Relaxed surfaces of K2W4O13 (P-3)

Miller indices refer to the conventional cell with roughly a = 15.6 Å, c = 3.8 Å. A slab's termination, or an adsorbate's site, needn't be the most stable one. Unless it was free, the lattice is the bulk crystal's, which may come from another functional.

A (10-10) slab (12 K, 78 O and 24 W atoms), relaxed in r2SCAN+rVV10 with the first 42 atoms held:
114
Lattice="7.7674 0 0 0 15.5741 0 0 0 29.0476" pbc="T T F"
O 3.868 3.053 11.918
O 7.752 3.053 11.918
K 1.823 5.247 11.898
K 5.706 5.247 11.898
W 0.231 14.836 12.539
W 4.115 14.836 12.539
O 1.998 14.964 12.493
O 5.882 14.964 12.493
O 3.856 11.377 13.119
O 7.74 11.377 13.119
O 3.829 7.343 13.443
O 7.712 7.343 13.443
O 3.852 0.94 13.589
O 7.736 0.94 13.589
W 3.653 2.74 13.695
W 7.536 2.74 13.695
K 1.823 9.287 13.7
K 5.706 9.287 13.7
O 1.886 2.844 13.783
O 5.769 2.844 13.783
O 3.856 4.705 13.999
O 7.74 4.705 13.999
O 0.031 13.845 14.045
O 3.915 13.845 14.045
O 1.886 12.121 14.839
O 5.769 12.121 14.839
W 3.685 6.351 14.882
W 7.569 6.351 14.882
O 1.89 6.291 15.033
O 5.773 6.291 15.033
W 3.653 12.097 14.973
W 7.536 12.097 14.973
O 3.868 10.401 15.59
O 7.752 10.401 15.59
O 0.031 2.669 15.672
O 3.915 2.669 15.672
O 0 7.787 16.128
O 3.884 7.787 16.128
O 3.852 12.905 16.584
O 7.736 12.905 16.584
O 0.016 5.173 16.667
O 3.899 5.173 16.667
O 4.869 4.781 6.866
O 1.987 5.201 7.432
O 7.114 6.623 7.854
W 3.79 5.278 8.087
O 0.047 1.539 8.394
O 3.865 1.636 8.392
O 4.141 6.93 8.53
W 0.541 5.602 8.57
K 5.733 9.089 9.154
K 1.915 9.196 9.328
O 7.606 4.185 9.411
O 0.024 11.669 9.445
O 3.876 11.66 9.442
K 5.829 13.654 9.542
O 3.964 4.24 9.559
K 1.944 13.677 9.552
O 1.282 6.588 9.804
W 0.158 2.107 10.008
W 4.049 2.125 10.027
O 1.95 2.465 10.13
O 5.855 2.316 10.155
O 0.082 0.531 10.9
O 3.892 0.534 10.898
O 3.915 9.455 11.091
O 7.659 9.453 11.066
W 3.767 11.216 11.195
W 7.627 11.218 11.189
O 1.913 11.326 11.269
O 5.793 11.439 11.264
O 0.015 13.474 11.389
O 3.887 13.474 11.391
O 2.001 9.261 17.213
O 5.873 9.281 17.209
W 0.216 3.426 17.342
W 4.066 3.519 17.269
W 4.081 9.232 17.34
W 0.202 9.261 17.344
O 5.831 3.437 17.425
O 2.015 3.472 17.4
O 0.05 10.895 18.172
O 3.907 10.874 18.188
K 1.979 6.346 18.298
K 5.938 6.338 18.315
O 3.776 1.83 18.402
O 2.023 12.791 18.471
O 5.88 12.781 18.459
O 0.016 2.085 18.611
W 4.109 12.765 18.628
W 0.239 12.884 18.587
O 0.034 14.716 18.741
O 0.025 8.321 18.84
O 3.928 8.29 18.832
O 3.895 14.624 18.922
O 3.924 4.5 19.08
O 0.055 4.62 19.064
W 3.669 0.699 19.743
O 1.933 0.479 20.002
O 5.699 0.491 19.972
K 6.01 10.36 20.15
W 7.499 0.408 20.191
K 2.042 10.381 20.153
O 0.054 12.338 20.24
O 3.971 12.253 20.3
O 2.063 3.504 20.555
O 5.896 3.54 20.567
W 0.254 3.686 20.65
W 4.114 3.709 20.747
O 3.921 1.82 21.219
O 0.007 1.911 21.292
O 7.609 14.858 21.448
O 0.114 4.829 21.901
O 3.991 4.878 21.974

A (0001) slab (18 K, 117 O and 36 W atoms), relaxed in r2SCAN+rVV10 with the first 75 atoms held:
171
Lattice="15.5741 0 0 -7.7871 13.4876 0 0 0 27.4494" pbc="T T F"
O 9.283 1.096 11.731
O 3.453 1.29 11.727
O 12.73 2.346 11.727
K 6.287 2.429 11.664
K 10.327 4.231 11.664
O 4.095 4.901 11.731
K 6.747 6.828 11.664
O 9.984 7.491 11.731
O 7.177 9.852 11.727
O 0.61 3.636 11.839
O -2.197 5.996 11.835
O 3.692 8.587 11.835
O -4.943 11.142 11.839
O 4.334 12.198 11.839
O -1.496 12.392 11.835
K 1.041 6.659 11.902
K -2.54 9.257 11.902
K 1.5 11.059 11.902
W 3.477 1.156 13.494
W 9.223 1.247 13.526
W 12.834 2.434 13.494
W 4.255 4.877 13.526
W 9.883 7.364 13.526
W 7.049 9.898 13.494
O 7.787 0 13.725
O 5.173 0.539 13.709
O 10.869 2.13 13.697
O -0.94 2.539 13.693
O 8.232 2.685 13.67
O 4.197 3.01 13.697
O 12.521 4.21 13.709
O 2.12 4.749 13.74
O 5.997 5.016 13.67
O 9.133 5.786 13.67
O -3.894 6.744 13.725
O 3.894 6.744 13.725
O 8.295 8.348 13.697
O 5.667 8.739 13.709
O -4.734 9.277 13.74
O 6.058 11.404 13.693
O 2.614 12.949 13.74
O -5.118 13.032 13.693
O 12.905 0.456 13.756
O 1.729 2.083 13.756
O -0.508 5.139 13.753
O -1.346 7.701 13.78
O 1.79 8.471 13.78
O 3.59 10.478 13.753
O -0.445 10.802 13.78
O 8.727 10.948 13.756
O -3.082 11.358 13.753
W -2.096 6.124 13.923
W 3.532 8.611 13.923
W -1.436 12.241 13.923
W 0.738 3.589 13.956
W -5.047 11.054 13.956
W 4.31 12.332 13.956
K 6.287 2.429 15.547
K 10.327 4.231 15.547
K 6.747 6.828 15.547
O 9.283 1.096 15.614
O 3.453 1.29 15.61
O 12.73 2.346 15.61
O 4.095 4.901 15.614
O 9.984 7.491 15.614
O 7.177 9.852 15.61
O 0.61 3.636 15.723
O -2.197 5.996 15.719
O 3.692 8.587 15.719
O -4.943 11.142 15.723
O 4.334 12.198 15.723
O -1.496 12.392 15.719
K 1.041 6.659 15.786
K -2.54 9.257 15.786
K 1.5 11.059 15.786
O 3.381 1.341 7.665
O 12.722 2.258 7.665
O 7.258 9.889 7.665
O 9.13 1.363 7.813
O 4.403 4.899 7.813
O 9.828 7.225 7.813
K 6.319 2.329 7.95
K 10.398 4.308 7.95
K 6.645 6.851 7.95
W 3.344 1.184 9.36
W 12.877 2.304 9.36
W 7.14 10 9.36
O 5.119 0.446 9.523
W 9.253 1.335 9.544
O 12.628 4.21 9.523
W 4.317 4.807 9.544
W 9.791 7.346 9.544
O 5.614 8.831 9.523
O -0.856 2.54 9.563
O -1.483 7.461 9.584
O 2.067 8.473 9.584
O -0.584 11.042 9.584
O 6.015 11.476 9.563
O -5.159 12.959 9.563
O 12.943 0.411 9.703
O 1.672 2.073 9.703
O 10.945 2.176 9.718
O 4.199 2.921 9.718
O 2.142 4.641 9.726
O 8.217 8.391 9.718
O -4.839 9.313 9.726
O 8.746 11.003 9.703
O 2.697 13.022 9.726
O 7.685 0.147 9.763
O -0.511 5.047 9.776
O 11.604 6.582 9.763
O 4.072 6.758 9.763
O 3.672 10.522 9.776
O -3.161 11.406 9.776
O 8.334 2.793 9.902
O 6.039 4.874 9.902
O 8.988 5.82 9.902
W 0.687 3.627 10.102
W -2.223 5.979 10.07
W 3.72 8.573 10.07
W -4.99 11.079 10.102
W 4.302 12.269 10.102
W -1.498 12.423 10.07
W 3.485 1.218 17.347
W 12.777 2.409 17.347
W 7.1 9.86 17.347
W 9.285 1.065 17.379
W 4.067 4.915 17.379
W 10.01 7.508 17.379
O -1.201 7.667 17.548
O 1.748 8.614 17.548
O -0.547 10.694 17.548
O 5.09 0.466 17.723
O 10.948 2.081 17.673
O -0.959 2.484 17.747
O 4.115 2.966 17.673
O 12.626 4.175 17.723
O -0.43 5.097 17.731
O 3.715 6.729 17.686
O -3.817 6.906 17.686
O 8.298 8.441 17.673
O 5.645 8.847 17.723
O 3.588 10.567 17.731
O -3.158 11.311 17.731
O 6.115 11.415 17.747
O -5.156 13.076 17.747
O 0.102 13.34 17.686
O 12.946 0.529 17.887
O 1.772 2.012 17.887
O 8.372 2.446 17.866
O 2.173 4.656 17.926
O 5.72 5.015 17.866
O 9.27 6.027 17.866
W -2.004 6.142 17.905
W 3.47 8.681 17.905
O -4.841 9.277 17.926
O 8.643 10.947 17.887
W -1.466 12.153 17.905
O 2.668 13.041 17.926
W 0.647 3.488 18.09
W -5.09 11.184 18.09
W 4.443 12.304 18.09
K 1.143 6.636 19.499
K -2.611 9.18 19.499
K 1.469 11.159 19.499
O -2.041 6.263 19.637
O 3.384 8.588 19.637
O -1.343 12.124 19.637
O 0.529 3.599 19.784
O -4.935 11.23 19.784
O 4.406 12.146 19.784

A (11-20) slab (12 K, 78 O and 24 W atoms), relaxed in r2SCAN+rVV10 with the first 61 atoms held:
114
Lattice="3.8837 0 0 0 26.9752 0 0 0 32.1501" pbc="T T F"
O 1.994 4.901 11.98
O 0 6.744 12.182
O 0 20.231 12.182
O 1.89 8.587 12.383
W 3.685 8.611 12.543
O 3.856 10.478 12.485
W 0.231 1.156 12.598
O 1.998 1.29 12.622
O 0.028 15.617 12.993
O 3.868 22.765 13.022
O 1.886 24.629 13.231
W 3.653 24.541 13.335
O 0.031 26.519 13.406
O 3.868 12.949 13.461
K 2.061 17.718 13.535
O 1.994 20.979 13.878
O 3.868 4.749 13.955
W 0.199 20.851 13.979
O 3.852 2.083 14.346
O 3.829 8.471 14.285
K 1.823 11.059 14.575
O 1.994 14.583 14.579
W 0.199 14.734 14.639
O 0.055 19.274 14.729
K 1.823 6.659 15.034
O 3.852 24.436 15.135
W 3.653 3.589 15.337
O 1.886 3.636 15.465
O 0.055 16.173 15.631
O 0.028 21.836 15.567
O 0 13.488 16.075
O 3.829 10.802 16.52
O 3.856 5.139 16.583
O 1.998 23.34 16.685
W 0.231 23.386 16.813
O 0.031 2.539 17.015
K 2.061 20.316 17.116
O 3.829 7.701 17.421
W 3.685 12.241 17.511
O 1.89 12.392 17.571
K 2.061 15.916 17.575
O 0.031 24.892 17.804
O 0.055 18.504 17.865
W 3.685 6.124 18.171
O 0.016 22.226 18.195
O 1.89 5.996 18.272
K 1.823 9.257 18.615
O 3.852 0.456 18.744
O 0.016 14.026 18.689
W 0.231 2.434 18.815
O 1.998 2.346 18.919
O 0.016 4.21 19.128
O 3.856 11.358 19.157
O 1.886 25.685 19.528
W 0.199 18.365 19.607
W 3.653 25.819 19.553
O 0.028 16.497 19.665
O 1.994 18.388 19.767
O 0 6.744 19.969
O 0 20.231 19.969
O 1.89 22.074 20.17
O 0.054 9.5 7.66
O 3.849 25.545 8.424
O 0.157 15.677 9.078
W 0.236 9.931 9.315
O 3.876 20.659 9.26
O 2.029 9.892 9.472
K 2.01 6.97 9.61
O 3.879 11.646 9.926
K 2.054 2.729 10.024
O 0.024 4.914 10.118
W 3.721 25.928 10.08
O 1.894 26.031 10.239
O 0.026 8.474 10.45
W 3.638 19.499 10.539
O 1.86 19.486 10.628
O 0.028 0.751 10.708
W 0.241 15.761 10.772
O 3.882 17.713 10.768
K 1.813 22.499 10.803
O 3.835 13.929 10.994
O 2.016 15.903 11.047
O 3.855 24.505 11.226
O 1.865 12.17 11.777
W 3.626 12.313 11.79
O 0.051 2.987 11.929
W 0.185 4.912 11.899
O 3.86 23.939 20.263
W 0.26 14.678 20.374
O 2.019 14.795 20.364
W 3.688 22.111 20.386
O 0.009 2.101 20.696
O 1.878 11.099 21.113
O 0.021 9.276 21.239
O 0.048 13.042 21.168
O 3.867 26.44 21.209
W 3.654 11.22 21.391
O 2.03 7.519 21.53
W 0.256 7.509 21.594
O 3.855 18.467 21.718
O 3.807 21.925 22.123
O 0.004 15.322 22.203
O 1.956 1.255 22.293
W 0.09 1.383 22.517
K 1.854 20.048 22.593
O 1.849 17.031 22.717
K 1.926 25.44 22.773
W 3.64 17.043 22.858
O 0.023 6.567 23.051
O 3.749 11.215 23.086
K 1.986 4.609 23.326
O 0.029 2.882 23.427
O 3.865 0.088 23.728
O 3.829 17.509 24.503

A (10-10) slab (6 K, 39 O and 12 W atoms), relaxed in r2SCAN+rVV10 with the first 21 atoms held:
57
Lattice="3.8837 0 0 0 15.5741 0 0 0 28.9246" pbc="T T F"
O 3.868 3.053 11.918
K 1.823 5.247 11.898
W 0.231 14.836 12.539
O 1.998 14.964 12.493
O 3.856 11.377 13.119
O 3.829 7.343 13.443
O 3.852 0.94 13.589
W 3.653 2.74 13.695
K 1.823 9.287 13.7
O 1.886 2.844 13.783
O 3.856 4.705 13.999
O 0.031 13.845 14.045
O 1.886 12.121 14.839
W 3.685 6.351 14.882
O 1.89 6.291 15.033
W 3.653 12.097 14.973
O 3.868 10.401 15.59
O 0.031 2.669 15.672
O 0 7.787 16.128
O 3.852 12.905 16.584
O 0.016 5.173 16.667
O 3.829 6.758 7.811
O 0.103 0.848 8.42
O 3.86 3.604 9.022
W 3.689 5.528 9.036
O 1.854 5.35 9.067
K 1.823 8.481 9.352
O 3.876 11.801 9.405
K 1.981 13.982 9.485
W 0.176 1.881 9.787
O 1.976 2.043 10.021
O 3.802 6.37 10.583
O 3.848 9.524 10.997
O 0.001 0.495 11.052
W 3.751 11.289 11.096
O 1.907 11.447 11.258
O 0.021 13.445 11.427
W 0.185 3.505 17.226
O 2 9.29 17.196
W 0.207 9.242 17.265
O 1.972 3.451 17.454
O 0.036 10.874 18.183
O 3.803 1.808 18.335
K 2.018 6.395 18.317
O 1.992 12.79 18.48
W 0.207 12.715 18.582
O 0.028 8.321 18.798
O 3.874 14.619 18.97
O 0.036 4.448 19.155
W 3.606 0.682 19.668
O 1.845 0.56 19.835
K 2.074 10.269 20.08
O 0.038 12.246 20.276
O 2.017 3.449 20.688
W 0.211 3.647 20.792
O 0.007 1.73 21.195
O 0.085 4.804 22.032

A (0001) slab (18 K, 117 O and 36 W atoms), relaxed in r2SCAN+rVV10 with the first 75 atoms held:
171
Lattice="15.5741 0 0 -7.7871 13.4876 0 0 0 27.3234" pbc="T T F"
K 6.287 2.429 11.601
K 10.327 4.231 11.601
K 6.747 6.828 11.601
O 9.283 1.096 11.668
O 3.453 1.29 11.664
O 12.73 2.346 11.664
O 4.095 4.901 11.668
O 9.984 7.491 11.668
O 7.177 9.852 11.664
O 0.61 3.636 11.776
O -2.197 5.996 11.772
K 1.041 6.659 11.839
O 3.692 8.587 11.772
K -2.54 9.257 11.839
O -4.943 11.142 11.776
K 1.5 11.059 11.839
O 4.334 12.198 11.776
O -1.496 12.392 11.772
W 3.477 1.156 13.431
W 12.834 2.434 13.431
W 7.049 9.898 13.431
W 9.223 1.247 13.463
W 4.255 4.877 13.463
W 9.883 7.364 13.463
O 5.173 0.539 13.646
O 10.869 2.13 13.634
O -0.94 2.539 13.63
O 8.232 2.685 13.607
O 4.197 3.01 13.634
O 12.521 4.21 13.646
O 5.997 5.016 13.607
O 9.133 5.786 13.607
O 8.295 8.348 13.634
O 5.667 8.739 13.646
O 6.058 11.404 13.63
O -5.118 13.032 13.63
O 7.787 0 13.662
O 12.905 0.456 13.693
O 1.729 2.083 13.693
O 2.12 4.749 13.677
O -0.508 5.139 13.69
O -3.894 6.744 13.662
O 3.894 6.744 13.662
O -1.346 7.701 13.717
O 1.79 8.471 13.717
O -4.734 9.277 13.677
O 3.59 10.478 13.69
O -0.445 10.802 13.717
O 8.727 10.948 13.693
O -3.082 11.358 13.69
O 2.614 12.949 13.677
W 0.738 3.589 13.893
W -2.096 6.124 13.86
W 3.532 8.611 13.86
W -5.047 11.054 13.893
W -1.436 12.241 13.86
W 4.31 12.332 13.893
O 3.453 1.29 15.547
O 12.73 2.346 15.547
K 6.287 2.429 15.484
K 10.327 4.231 15.484
K 6.747 6.828 15.484
O 7.177 9.852 15.547
O 9.283 1.096 15.551
O 4.095 4.901 15.551
O 9.984 7.491 15.551
O 0.61 3.636 15.66
O -2.197 5.996 15.656
K 1.041 6.659 15.723
O 3.692 8.587 15.656
K -2.54 9.257 15.723
O -4.943 11.142 15.66
K 1.5 11.059 15.723
O 4.334 12.198 15.66
O -1.496 12.392 15.656
O 3.335 1.312 7.576
O 12.77 2.232 7.576
O 7.256 9.943 7.576
O 9.188 0.993 7.789
O 4.053 5.034 7.789
O 10.12 7.461 7.789
K 1.431 6.445 7.969
K -2.921 9.026 7.969
K 1.49 11.504 7.969
O -1.423 7.32 9.238
O 2.159 8.596 9.238
O -0.737 11.06 9.238
W 3.375 1.234 9.263
W 12.818 2.306 9.263
W 7.168 9.948 9.263
O 5.137 0.392 9.461
W 9.261 1.323 9.481
O -0.887 2.538 9.529
O 12.666 4.253 9.461
W 4.302 4.806 9.481
W 9.798 7.359 9.481
O 5.558 8.843 9.461
O 6.033 11.45 9.529
O -5.146 12.987 9.529
O 12.976 0.428 9.622
O 1.67 2.036 9.622
O 10.958 2.177 9.649
O 4.193 2.909 9.649
O 8.21 8.402 9.649
O 8.716 11.023 9.622
O 8.288 2.727 9.74
O 2.086 4.611 9.657
O 6.005 4.946 9.74
O -0.464 5.042 9.687
O 9.068 5.814 9.74
O -4.837 9.375 9.657
O 3.653 10.565 9.687
O -3.189 11.368 9.687
O 2.751 12.989 9.657
O 7.759 0.02 9.808
O 11.677 6.71 9.808
O 3.925 6.758 9.808
W 0.651 3.556 10.049
W -2.248 5.935 9.99
W 3.771 8.573 9.99
W -5.033 11.146 10.049
W 4.382 12.274 10.049
W -1.523 12.467 9.99
W 9.31 1.02 17.333
W 3.405 1.214 17.274
W 12.82 2.342 17.274
W 4.016 4.915 17.333
W 10.036 7.552 17.333
W 7.136 9.932 17.274
O 3.862 6.73 17.515
O -3.89 6.778 17.515
O 0.028 13.467 17.515
O 10.976 2.119 17.636
O 4.134 2.923 17.636
O -1.281 7.673 17.583
O 8.251 8.446 17.636
O 1.783 8.541 17.583
O -0.501 10.761 17.583
O 5.036 0.498 17.667
O -0.929 2.464 17.702
O 12.624 4.112 17.667
O -0.423 5.086 17.674
O 5.701 8.877 17.667
O 3.594 10.579 17.674
O -3.171 11.311 17.674
O 6.117 11.451 17.702
O -5.189 13.06 17.702
O 12.933 0.501 17.794
O 1.754 2.037 17.794
W -2.011 6.129 17.843
W 3.485 8.682 17.843
O 8.674 10.95 17.794
W -1.474 12.165 17.843
O 2.229 4.645 17.862
O -4.879 9.235 17.862
O 2.65 13.095 17.862
O 8.524 2.428 18.085
W 0.619 3.539 18.061
O 5.628 4.892 18.085
O 9.21 6.168 18.085
W -5.031 11.182 18.061
W 4.412 12.254 18.061
K 6.297 1.984 19.354
K 10.708 4.462 19.354
K 6.356 7.042 19.354
O -2.333 6.027 19.534
O 3.734 8.453 19.534
O -1.401 12.495 19.534
O 0.531 3.545 19.748
O -4.983 11.255 19.748
O 4.452 12.175 19.748
